Relaxed structures: I4/m Nb5Te4(110) on Fddd TiSi2(111)

5 cells of Nb5Te4(110) on 6 of TiSi2(111), with [1-1-5] along [3-2-1]; the film is strained by +0.7% and −0.4% in the plane and +0.4% along its normal. The learned potential PET-MAD placed the film on the substrate, for up to three pairs of terminations. DFT then relaxed up to 6 Å on each side of the interface, with the rest of the substrate held and the rest of the film rigid, and the same atoms of each slab alone.

The interface (50 Nb, 96 Si, 40 Te and 48 Ti atoms), relaxed in r2SCAN+rVV10:
234
Lattice="10.7125 4.729 0 -7.1139 9.4581 0 0 0 43.2" pbc="T T F"
Si -1.162 3.969 7.567
Si 3.594 3.969 7.567
Si 8.351 3.969 7.567
Si -4.719 8.698 7.567
Si 0.037 8.698 7.567
Si 4.794 8.698 7.567
Si 0.135 2.034 8.146
Si -3.422 6.763 8.146
Si 1.334 6.763 8.146
Si 6.091 6.763 8.146
Si -2.223 11.492 8.146
Si 2.534 11.492 8.146
Ti 1.261 4.31 8.49
Ti 6.018 4.31 8.49
Ti -2.296 9.039 8.49
Ti 2.461 9.039 8.49
Ti 7.217 9.039 8.49
Ti 3.66 13.768 8.49
Ti 2.436 1.538 9.291
Ti -1.121 6.267 9.291
Ti 3.636 6.267 9.291
Ti 8.392 6.267 9.291
Ti 0.079 10.996 9.291
Ti 4.835 10.996 9.291
Si -1.075 3.755 9.902
Si 3.681 3.755 9.902
Si 8.438 3.755 9.902
Si -4.632 8.484 9.902
Si 0.124 8.484 9.902
Si 4.881 8.484 9.902
Si 0.089 0.939 10.632
Si -3.468 5.668 10.632
Si 1.288 5.668 10.632
Si 6.045 5.668 10.632
Si -2.269 10.397 10.632
Si 2.488 10.397 10.632
Si 1.218 3.168 10.904
Si 5.975 3.168 10.904
Si -2.339 7.897 10.904
Si 2.418 7.897 10.904
Si 7.174 7.897 10.904
Si 3.617 12.626 10.904
Si -1.183 5.144 11.879
Si 3.574 5.144 11.879
Si 8.33 5.144 11.879
Si -4.74 9.873 11.879
Si 0.017 9.873 11.879
Si 4.773 9.873 11.879
Ti -1.125 2.582 12.188
Ti 3.631 2.582 12.188
Ti -4.682 7.311 12.188
Ti 0.074 7.311 12.188
Ti 4.831 7.311 12.188
Ti 1.274 12.04 12.188
Ti 1.241 4.511 13.095
Ti 5.998 4.511 13.095
Ti -2.316 9.24 13.095
Ti 2.441 9.24 13.095
Ti 7.197 9.24 13.095
Ti 3.64 13.969 13.095
Si 1.262 1.989 13.419
Si -2.295 6.718 13.419
Si 2.461 6.718 13.419
Si 7.218 6.718 13.419
Si -1.096 11.447 13.419
Si 3.661 11.447 13.419
Si -1.116 3.903 14.348
Si 3.64 3.903 14.348
Si 8.397 3.903 14.348
Si -4.673 8.632 14.348
Si 0.083 8.632 14.348
Si 4.84 8.632 14.348
Si 0.021 6.131 14.629
Si 4.777 6.131 14.629
Si 9.534 6.131 14.629
Si -3.536 10.86 14.629
Si 1.22 10.86 14.629
Si 5.977 10.86 14.629
Si 1.2 3.315 15.558
Si 5.956 3.315 15.558
Si -2.357 8.044 15.558
Si 2.399 8.044 15.558
Si 7.156 8.044 15.558
Si 3.599 12.773 15.558
Ti 1.22 0.793 15.882
Ti -2.337 5.522 15.882
Ti 2.42 5.522 15.882
Ti 7.176 5.522 15.882
Ti -1.137 10.251 15.882
Ti 3.619 10.251 15.882
Ti -1.172 2.71 16.843
Ti 3.582 2.726 16.803
Ti -4.726 7.441 16.794
Ti 0.026 7.44 16.8
Ti 4.788 7.445 16.8
Ti 1.235 12.187 16.801
Si -3.485 9.614 17.043
Si 0.058 4.91 17.105
Si 4.829 4.928 17.125
Si 1.274 9.622 17.078
Si 6.031 9.63 17.1
Si 9.575 4.921 17.165
Si 1.207 2.161 18.072
Si -2.32 6.872 18.086
Si 2.445 6.863 18.064
Si 7.172 6.863 18.088
Si -1.115 11.582 18.06
Si 3.674 11.565 18.067
Si 2.347 4.367 18.344
Si -5.929 9.086 18.342
Si -1.168 9.086 18.327
Si 3.586 9.068 18.319
Si 7.137 4.348 18.419
Si -2.381 4.365 18.351
Si -3.619 10.93 19.002
Si 1.189 10.99 19.029
Si -4.701 6.289 19.126
Si 0.038 6.287 19.182
Si 4.8 6.267 19.316
Si 9.563 6.227 19.387
Ti 4.682 3.687 19.543
Ti -0.005 3.773 19.655
Ti -3.519 8.488 19.749
Ti 1.225 8.509 19.657
Ti 5.981 8.544 19.712
Ti 2.465 13.161 19.668
Ti 1.23 0.926 20.535
Ti 2.405 5.683 20.519
Ti -1.141 10.329 20.515
Ti 3.637 10.359 20.47
Ti -2.337 5.651 20.55
Ti 7.087 5.663 20.578
Si -2.362 3.16 20.693
Si -5.927 7.895 20.72
Si 3.593 7.882 20.698
Si -1.096 7.849 20.805
Si 2.218 3.3 20.937
Si -3.427 10.998 21.274
Si 1.286 10.977 21.307
Si 6.022 10.737 21.536
Si 6.11 3.204 21.55
Si 4.702 5.163 21.632
Si 0.115 5.765 21.552
Si 8.39 3.932 21.879
Te 8.607 6.436 23.27
Te -1.913 9.216 23.281
Te 1.583 8.147 23.522
Te -5.619 9.974 23.499
Nb 2.986 5.641 23.626
Te 5.135 7.42 23.563
Nb 6.345 4.714 23.67
Nb -4.082 7.482 23.747
Nb -0.855 6.677 23.798
Nb 2.653 13.346 23.988
Te 4.033 3.164 24.328
Te 0.55 4.197 24.342
Te 4.098 10.864 24.258
Te -3.005 5.046 24.366
Te 0.474 11.708 24.531
Nb -0.242 1.685 25.493
Nb 7.148 7.34 25.534
Nb -0.172 9.198 25.541
Nb -3.536 10.124 25.463
Nb 3.482 8.435 25.581
Nb 4.688 5.703 26.004
Nb 1.147 6.609 26.023
Nb -5.953 8.47 26.02
Nb 8.217 4.744 26.09
Nb -2.428 7.522 26.052
Nb 5.814 3.028 26.542
Nb 2.402 4.016 26.509
Nb -1.177 4.888 26.511
Nb 5.896 10.602 26.494
Nb 2.459 11.516 26.526
Te 1.754 1.486 27.522
Te 5.353 8.12 27.648
Te -1.793 2.457 27.708
Te 1.75 9.071 27.664
Te -1.809 10.016 27.676
Nb 10.173 4.724 28.263
Nb 6.607 5.67 28.263
Nb 3.042 6.616 28.263
Nb -0.523 7.561 28.263
Nb -4.088 8.507 28.263
Te 4.279 4.051 28.577
Te 0.714 4.997 28.577
Te -2.851 5.943 28.577
Te 4.296 11.617 28.577
Te 0.731 12.563 28.577
Te -0.228 1.232 30.747
Te 6.919 6.907 30.747
Te 3.354 7.853 30.747
Te -0.211 8.798 30.747
Te -3.777 9.744 30.747
Nb 8.156 4.351 31.055
Nb 4.591 5.297 31.055
Nb 1.026 6.243 31.055
Nb -2.54 7.189 31.055
Nb -6.105 8.135 31.055
Te 5.85 2.811 31.608
Te 2.285 3.757 31.608
Te -1.28 4.703 31.608
Te 5.867 10.378 31.608
Te 2.302 11.323 31.608
Nb 1.698 1.3 32.846
Nb 8.845 6.975 32.846
Nb 5.28 7.921 32.846
Nb 1.715 8.867 32.846
Nb -1.85 9.813 32.846
Nb 6.483 5.235 33.205
Nb 2.918 6.181 33.205
Nb -0.647 7.127 33.205
Nb -4.213 8.073 33.205
Nb 2.935 13.748 33.205
Nb 4.133 3.521 33.746
Nb 0.568 4.467 33.746
Nb -2.998 5.413 33.746
Nb 4.15 11.088 33.746
Nb 0.584 12.034 33.746
Te -0.007 2.058 35.06
Te 7.14 7.733 35.06
Te 3.575 8.679 35.06
Te 0.009 9.625 35.06
Te -3.556 10.57 35.06
Nb 8.386 5.221 35.152
Nb 4.821 6.167 35.152
Nb 1.256 7.112 35.152
Nb -2.309 8.058 35.152
Nb -5.875 9.004 35.152
Te 6.088 3.718 35.858
Te 2.523 4.664 35.858
Te -1.043 5.61 35.858
Te -4.608 6.556 35.858
Te 2.539 12.23 35.858

The strained slab of I4/m Nb5Te4(110) alone (50 Nb and 40 Te atoms), relaxed in r2SCAN+rVV10:
90
Lattice="10.7125 4.729 0 -7.1139 9.4581 0 0 0 25.92" pbc="T T F"
Te 1.668 0.789 6.47
Te 5.245 7.411 6.467
Te 1.644 8.178 6.84
Te -1.926 9.126 6.827
Te 8.76 6.25 6.855
Nb 6.275 5.01 7.517
Nb 3.167 5.831 7.522
Nb -4.397 7.847 7.515
Nb 3.2 13.388 7.525
Nb -0.646 6.733 7.634
Te 0.652 11.901 7.705
Te 0.675 4.237 7.78
Te -3.011 5.216 7.762
Te 4.168 3.222 7.888
Te 4.173 10.79 7.902
Nb 0.203 1.551 8.859
Nb 6.893 7.369 8.855
Nb 3.752 8.139 8.88
Nb 0.014 9.302 8.936
Nb -3.775 10.142 8.877
Nb 8.37 4.786 9.485
Nb 1.324 6.65 9.532
Nb -2.401 7.643 9.53
Nb 4.789 5.642 9.661
Nb -5.895 8.473 9.661
Nb -1.079 5.117 9.937
Nb 6.148 3.087 9.983
Nb 2.416 4.016 10.021
Nb 6.104 10.601 10.018
Nb 2.373 11.662 9.983
Te -1.709 2.473 10.907
Te 1.895 9.08 11.031
Te -1.715 10.039 11.04
Te 1.848 1.525 11.148
Te 5.452 8.141 11.155
Nb 10.278 4.764 11.775
Nb 6.713 5.71 11.775
Nb 3.148 6.656 11.775
Nb -0.417 7.601 11.775
Nb -3.983 8.547 11.775
Te 4.385 4.091 12.089
Te 0.82 5.037 12.089
Te -2.745 5.983 12.089
Te 4.402 11.658 12.089
Te 0.837 12.603 12.089
Te -0.122 1.272 14.259
Te 7.025 6.947 14.259
Te 3.46 7.893 14.259
Te -0.105 8.838 14.259
Te -3.671 9.784 14.259
Nb 8.262 4.391 14.567
Nb 4.697 5.337 14.567
Nb 1.132 6.283 14.567
Nb -2.434 7.229 14.567
Nb -5.999 8.175 14.567
Te 5.956 2.851 15.12
Te 2.391 3.797 15.12
Te -1.174 4.743 15.12
Te 5.973 10.418 15.12
Te 2.408 11.364 15.12
Nb 1.804 1.34 16.358
Nb 8.951 7.015 16.358
Nb 5.386 7.961 16.358
Nb 1.821 8.907 16.358
Nb -1.745 9.853 16.358
Nb 6.589 5.275 16.717
Nb 3.024 6.221 16.717
Nb -0.541 7.167 16.717
Nb -4.107 8.113 16.717
Nb 3.04 13.788 16.717
Nb 4.239 3.561 17.258
Nb 0.673 4.507 17.258
Nb -2.892 5.453 17.258
Nb 4.255 11.128 17.258
Nb 0.69 12.074 17.258
Te 0.098 2.098 18.572
Te 7.246 7.773 18.572
Te 3.68 8.719 18.572
Te 0.115 9.665 18.572
Te -3.45 10.611 18.572
Nb 8.492 5.261 18.664
Nb 4.927 6.207 18.664
Nb 1.361 7.152 18.664
Nb -2.204 8.098 18.664
Nb -5.769 9.044 18.664
Te 6.194 3.758 19.37
Te 2.628 4.704 19.37
Te -0.937 5.65 19.37
Te -4.502 6.596 19.37
Te 2.645 12.271 19.37
